Relaxed structures: Hf2NbMo3

One point defect at a time was put into Hf2NbMo3: Nb vacancy; Nb-on-Mo antisite. The perfect cell has 24 atoms. Its lattice was held, and the atoms relaxed.

A neutral Nb vacancy in Hf2NbMo3 (R-3m), 24-atom cell, relaxed in r2SCAN (VASP):
{"group": "R-3m", "cell": {"a": 10.7, "c": 13.315}, "sites": [["Hf", "6c", 0, 0, 0.3718], ["Hf", "18h", 0.0067, 0.5033, 0.3777], ["Mo", "18g", 0, 0.2512, 0.5], ["Mo", "18h", 0.0806, 0.1611, 0.1599], ["Nb", "9e", 0, 0.5, 0]]}

A neutral Nb vacancy in Hf2NbMo3 (R-3m), 24-atom cell, relaxed in PBEsol (VASP):
{"group": "R-3m", "cell": {"a": 10.62, "c": 13.205}, "sites": [["Hf", "6c", 0, 0, 0.3718], ["Hf", "18h", 0.0064, 0.5032, 0.3775], ["Mo", "18g", 0, 0.2512, 0.5], ["Mo", "18h", 0.0807, 0.1615, 0.1589], ["Nb", "9e", 0, 0.5, 0]]}

A neutral Nb-on-Mo antisite in Hf2NbMo3 (R-3m), 24-atom cell, relaxed in r2SCAN (VASP):
{"group": "C2/m", "cell": {"a": 10.815, "b": 10.7, "c": 7.607, "beta": 90.86}, "sites": [["Hf", "4i", 0.1253, 0.5, 0.6237], ["Hf", "4i", 0.1265, 0, 0.6233], ["Hf", "8j", 0.1245, 0.2507, 0.8754], ["Mo", "2b", 0, 0.5, 0], ["Mo", "4f", 0.25, 0.25, 0.5], ["Mo", "8j", 0.1248, 0.3751, 0.2504], ["Mo", "8j", 0.1266, 0.1254, 0.2518], ["Nb", "2a", 0, 0, 0], ["Nb", "4h", 0, 0.25, 0.5], ["Nb", "4i", 0.2477, 0.5, 0.9992]]}

A neutral Nb-on-Mo antisite in Hf2NbMo3 (R-3m), 24-atom cell, relaxed in PBEsol (VASP):
{"group": "C2/m", "cell": {"a": 10.728, "b": 10.62, "c": 7.548, "beta": 90.82}, "sites": [["Hf", "4i", 0.1252, 0.5, 0.6237], ["Hf", "4i", 0.1265, 0, 0.6233], ["Hf", "8j", 0.1245, 0.2508, 0.8753], ["Mo", "2b", 0, 0.5, 0], ["Mo", "4f", 0.25, 0.25, 0.5], ["Mo", "8j", 0.1249, 0.3751, 0.2504], ["Mo", "8j", 0.1265, 0.1253, 0.2517], ["Nb", "2a", 0, 0, 0], ["Nb", "4h", 0, 0.2499, 0.5], ["Nb", "4i", 0.2478, 0.5, 0.9991]]}
